Relaxed structures from a DFT study of the N vacancy at the coherent twin boundary through the cations on (111) in TiN (Fm-3m)

They can include metastable forms and reference structures, such as a clean host or a free molecule. Learned potentials proposed many of the starting structures, and made any amorphous part.

A guest at one site (N125Ti126), relaxed in r2SCAN:
251
Lattice="8.9782 0 0 -4.4891 7.7754 0 0 0 34.3876" pbc="T T T"
Ti 4.489 0.852 1.137
Ti 2.983 3.461 1.137
Ti 5.995 3.461 1.137
Ti 1.546 0.893 1.196
Ti 7.432 0.893 1.196
Ti 0 3.448 1.151
Ti 4.489 5.99 1.196
Ti -1.503 6.052 1.151
Ti 1.503 6.052 1.151
N 0 1.723 2.357
N 2.997 1.73 2.368
N 5.981 1.73 2.368
N -1.495 4.32 2.368
N 1.495 4.32 2.368
N 4.489 4.314 2.368
N -2.997 6.914 2.357
N 0 6.91 2.368
N 2.997 6.914 2.357
Ti 0 0 3.563
Ti -1.483 2.587 3.582
Ti 1.483 2.587 3.582
Ti 4.489 2.592 3.58
Ti -2.991 5.197 3.582
Ti 0 5.184 3.578
Ti 2.991 5.197 3.582
Ti -1.507 7.767 3.582
Ti 1.507 7.767 3.582
N 1.495 0.863 4.82
N 4.489 0.867 4.816
N 7.483 0.863 4.82
N 0 3.46 4.822
N 2.995 3.454 4.816
N 5.983 3.454 4.816
N -1.493 6.045 4.822
N 1.493 6.045 4.822
N 4.489 6.049 4.82
Ti 0 1.726 6.035
Ti 2.993 1.728 6.048
Ti 5.985 1.728 6.048
Ti -1.498 4.319 6.043
Ti 1.498 4.319 6.043
Ti 4.489 4.319 6.048
Ti -2.995 6.912 6.035
Ti 0 6.913 6.043
Ti 2.995 6.912 6.035
N 0 0 7.23
N 2.992 -0.001 7.227
N 5.986 -0.001 7.227
N -1.495 2.591 7.227
N 1.495 2.591 7.227
N 4.489 2.592 7.232
N -2.993 5.185 7.227
N 0 5.184 7.226
N 2.993 5.185 7.227
Ti 1.496 0.864 8.523
Ti 4.489 0.863 8.521
Ti 7.482 0.864 8.523
Ti 0 3.457 8.521
Ti 2.992 3.456 8.521
Ti 5.986 3.456 8.521
Ti -1.496 6.047 8.521
Ti 1.496 6.047 8.521
Ti 4.489 6.047 8.523
N 0 0 9.817
N 2.992 0.001 9.817
N 5.986 0.001 9.817
N -1.497 2.591 9.817
N 1.497 2.591 9.817
N 4.489 2.592 9.818
N -2.993 5.184 9.817
N 0 5.184 9.816
N 2.993 5.184 9.817
Ti 0 1.727 11.007
Ti 2.993 1.728 11.009
Ti 5.985 1.728 11.009
Ti -1.497 4.319 11.006
Ti 1.497 4.319 11.006
Ti 4.489 4.319 11.009
Ti -2.993 6.912 11.007
Ti 0 6.912 11.006
Ti 2.993 6.912 11.007
N 1.496 0.864 12.227
N 4.489 0.864 12.227
N 7.482 0.864 12.227
N 0 3.456 12.226
N 2.993 3.456 12.227
N 5.986 3.456 12.227
N -1.496 6.047 12.226
N 1.496 6.047 12.226
N 4.489 6.048 12.227
Ti 0 0 13.465
Ti 2.993 0 13.464
Ti 5.985 0 13.464
Ti -1.497 2.592 13.464
Ti 1.497 2.592 13.464
Ti 4.489 2.592 13.464
Ti -2.993 5.183 13.464
Ti 0 5.184 13.465
Ti 2.993 5.183 13.464
N 0 1.728 14.68
N 2.993 1.728 14.68
N 5.985 1.728 14.68
N -1.496 4.32 14.68
N 1.496 4.32 14.68
N 4.489 4.32 14.68
N -2.993 6.912 14.68
N 0 6.911 14.68
N 2.993 6.912 14.68
Ti 1.497 0.864 15.897
Ti 4.489 0.864 15.897
Ti 7.482 0.864 15.897
Ti 0 3.456 15.896
Ti 2.992 3.456 15.897
Ti 5.986 3.456 15.897
Ti -1.496 6.047 15.896
Ti 1.496 6.047 15.896
Ti 4.489 6.047 15.897
N 0 0 17.121
N 2.993 0 17.121
N 5.986 0 17.121
N -1.496 2.592 17.121
N 1.496 2.592 17.121
N 4.489 2.592 17.121
N -2.993 5.184 17.121
N 0 5.184 17.121
N 2.993 5.184 17.121
Ti 0 1.728 18.345
Ti 2.993 1.728 18.346
Ti 5.985 1.728 18.346
Ti -1.497 4.319 18.345
Ti 1.497 4.319 18.345
Ti 4.489 4.32 18.346
Ti -2.993 6.911 18.345
Ti 0 6.912 18.345
Ti 2.993 6.911 18.345
N 1.496 0.864 19.563
N 4.489 0.864 19.563
N 7.482 0.864 19.563
N 0 3.456 19.563
N 2.993 3.456 19.563
N 5.985 3.456 19.563
N -1.496 6.047 19.563
N 1.496 6.047 19.563
N 4.489 6.048 19.563
Ti 0 0 20.778
Ti 2.993 0 20.778
Ti 5.985 0 20.778
Ti -1.496 2.592 20.778
Ti 1.496 2.592 20.778
Ti 4.489 2.592 20.777
Ti -2.992 5.183 20.778
Ti 0 5.184 20.778
Ti 2.992 5.183 20.778
N 0 1.728 22.015
N 2.993 1.728 22.016
N 5.985 1.728 22.016
N -1.496 4.32 22.015
N 1.496 4.32 22.015
N 4.489 4.319 22.016
N -2.993 6.912 22.015
N 0 6.912 22.015
N 2.993 6.912 22.015
Ti 1.496 0.864 23.235
Ti 4.489 0.863 23.236
Ti 7.482 0.864 23.235
Ti 0 3.456 23.233
Ti 2.992 3.456 23.236
Ti 5.986 3.456 23.236
Ti -1.496 6.047 23.233
Ti 1.496 6.047 23.233
Ti 4.489 6.048 23.235
N 0 0 24.426
N 2.992 -0.001 24.426
N 5.986 -0.001 24.426
N -1.496 2.592 24.426
N 1.496 2.592 24.426
N 4.489 2.592 24.426
N -2.992 5.184 24.426
N 0 5.184 24.424
N 2.992 5.184 24.426
Ti 0 1.728 25.719
Ti 2.993 1.728 25.721
Ti 5.985 1.728 25.721
Ti -1.497 4.319 25.721
Ti 1.497 4.319 25.721
Ti 4.489 4.319 25.721
Ti -2.993 6.911 25.719
Ti 0 6.912 25.721
Ti 2.993 6.911 25.719
N 0 0 27.012
N 2.992 0.001 27.015
N 5.986 0.001 27.015
N -1.497 2.591 27.015
N 1.497 2.591 27.015
N 4.489 2.592 27.017
N -2.994 5.184 27.015
N 0 5.184 27.01
N 2.994 5.184 27.015
Ti 1.495 0.863 28.208
Ti 4.489 0.862 28.199
Ti 7.484 0.863 28.208
Ti 0 3.456 28.194
Ti 2.991 3.457 28.199
Ti 5.987 3.457 28.199
Ti -1.496 6.047 28.194
Ti 1.496 6.047 28.194
Ti 4.489 6.05 28.208
N 0 1.726 29.422
N 2.996 1.73 29.42
N 5.982 1.73 29.42
N -1.494 4.321 29.426
N 1.494 4.321 29.426
N 4.489 4.315 29.42
N -2.994 6.912 29.422
N 0 6.909 29.426
N 2.994 6.912 29.422
Ti 0 0 30.679
Ti 2.982 0.009 30.66
Ti 5.996 0.009 30.66
Ti 1.498 2.578 30.66
Ti 4.489 2.592 30.664
Ti 7.48 2.578 30.66
Ti 0 5.184 30.663
Ti 3.006 5.189 30.66
Ti 5.972 5.189 30.66
N 1.492 0.862 31.885
N 4.489 0.866 31.874
N 7.486 0.862 31.885
N 0 3.461 31.874
N 2.994 3.455 31.874
N 5.984 3.455 31.874
N -1.492 6.045 31.874
N 1.492 6.045 31.874
N 4.489 6.052 31.885
Ti 0 1.786 33.046
Ti -2.943 6.883 33.046
Ti 2.943 6.883 33.046
Ti 2.986 1.724 33.092
Ti 5.992 1.724 33.092
Ti -1.506 4.314 33.105
Ti 1.506 4.314 33.105
Ti 4.489 4.328 33.092
Ti 0 6.923 33.105
N 2.979 0 34.315
N 5.999 0 34.315
N -1.49 2.58 34.315
N 1.49 2.58 34.315
N 4.489 2.592 34.312
N -2.999 5.195 34.315
N 0 5.184 34.318
N 2.999 5.195 34.315
